Relaxed structures: Fm-3m Al(110) on P63/mcm Mn5Ge3(10-10)

3 cells of Al(110) on 1 of Mn5Ge3(10-10), with [1-1-2] along [0001]; the film is strained by +4.0% and +2.2% in the plane and −1.9% along its normal. The learned potential PET-MAD placed the film on the substrate, for up to three pairs of terminations. DFT then relaxed up to 6 Å on each side of the interface, with the rest of the substrate held and the rest of the film rigid, and the same atoms of each slab alone.

The interface (27 Al, 12 Ge and 20 Mn atoms), relaxed in r2SCAN+rVV10:
59
Lattice="4.9807 0 0 0 7.1657 0 0 0 38.4" pbc="T T F"
Ge 1.245 2.168 7.468
Ge 3.736 4.997 7.468
Mn 0 0 7.849
Mn 2.49 0 7.849
Mn 3.736 2.718 8.42
Mn 1.245 4.447 8.42
Ge 3.736 0.754 9.918
Mn 1.245 1.853 9.918
Mn 3.736 5.312 9.918
Ge 1.245 6.412 9.918
Mn 3.736 2.718 11.416
Mn 1.245 4.447 11.416
Mn 0 0 11.986
Mn 2.49 0 11.986
Ge 1.245 2.168 12.368
Ge 3.736 4.997 12.368
Ge 3.739 1.412 13.685
Ge 1.243 5.756 13.688
Mn 0.001 3.584 14.068
Mn 2.491 3.584 14.069
Mn 1.247 0.88 14.622
Mn 3.735 6.289 14.621
Ge 1.218 2.831 16.136
Ge 3.762 4.337 16.138
Mn 3.715 1.658 16.154
Mn 1.266 5.503 16.155
Mn 1.212 0.893 17.703
Mn 3.787 6.259 17.73
Mn 2.494 3.576 18.119
Mn 0.003 3.58 18.33
Ge 3.651 1.461 18.646
Ge 1.34 5.697 18.648
Al 1.589 2.346 20.168
Al 3.393 4.807 20.169
Al 4.978 7.159 20.261
Al 4.135 2.398 21.501
Al 0.845 4.755 21.504
Al 2.486 7.159 21.512
Al 1.66 2.385 22.898
Al 3.316 4.769 22.898
Al 4.978 7.159 22.936
Al 4.151 2.395 24.286
Al 0.825 4.759 24.287
Al 2.487 7.16 24.278
Al 1.658 2.384 25.675
Al 3.318 4.772 25.675
Al 4.978 7.161 25.675
Al 4.147 2.383 27.08
Al 0.827 4.772 27.08
Al 2.487 7.16 27.08
Al 1.659 2.383 28.41
Al 3.319 4.772 28.41
Al 4.979 7.16 28.41
Al 4.145 2.378 29.883
Al 0.825 4.766 29.883
Al 2.485 7.155 29.883
Al 1.655 2.378 31.123
Al 3.315 4.767 31.123
Al 4.975 7.155 31.123

The slab of P63/mcm Mn5Ge3(10-10) alone (12 Ge and 20 Mn atoms), relaxed in r2SCAN+rVV10:
32
Lattice="4.9807 0 0 0 7.1657 0 0 0 25.6" pbc="T T F"
Ge 1.245 2.168 7.247
Ge 3.736 4.997 7.247
Mn 0 0 7.629
Mn 2.49 0 7.629
Mn 3.736 2.718 8.2
Mn 1.245 4.447 8.2
Ge 3.736 0.754 9.697
Mn 1.245 1.853 9.697
Mn 3.736 5.312 9.697
Ge 1.245 6.412 9.697
Mn 3.736 2.718 11.195
Mn 1.245 4.447 11.195
Mn 0 0 11.766
Mn 2.49 0 11.766
Ge 1.245 2.168 12.147
Ge 3.736 4.997 12.147
Ge 3.736 1.413 13.47
Ge 1.245 5.753 13.47
Mn 0 3.583 13.864
Mn 2.49 3.583 13.864
Mn 1.245 0.871 14.408
Mn 3.736 6.295 14.408
Mn 3.736 1.673 15.943
Ge 1.246 2.807 15.944
Ge 3.735 4.359 15.944
Mn 1.245 5.492 15.943
Mn 1.245 0.835 17.505
Mn 3.735 6.331 17.504
Mn 0 3.583 18.039
Mn 2.49 3.583 18.04
Ge 3.736 1.46 18.551
Ge 1.245 5.705 18.551

The strained slab of Fm-3m Al(110) alone (27 Al atoms), relaxed in r2SCAN+rVV10:
27
Lattice="4.9807 0 0 0 7.1657 0 0 0 24" pbc="T T F"
Al 0.001 0.007 6.522
Al 1.661 2.396 6.522
Al 3.321 4.784 6.522
Al 2.491 0.007 7.814
Al 4.151 2.396 7.814
Al 0.831 4.784 7.814
Al 0.001 0.007 9.227
Al 1.661 2.396 9.227
Al 3.321 4.785 9.227
Al 2.491 0.008 10.596
Al 4.151 2.396 10.596
Al 0.831 4.785 10.596
Al 0.001 0.008 11.993
Al 1.661 2.397 11.993
Al 3.321 4.785 11.993
Al 2.491 0.007 13.398
Al 4.151 2.396 13.398
Al 0.831 4.785 13.398
Al 0.002 0.008 14.727
Al 1.662 2.396 14.727
Al 3.322 4.785 14.727
Al 2.488 0.002 16.201
Al 4.149 2.391 16.201
Al 0.828 4.779 16.201
Al 4.979 0.002 17.441
Al 1.658 2.391 17.441
Al 3.318 4.779 17.441
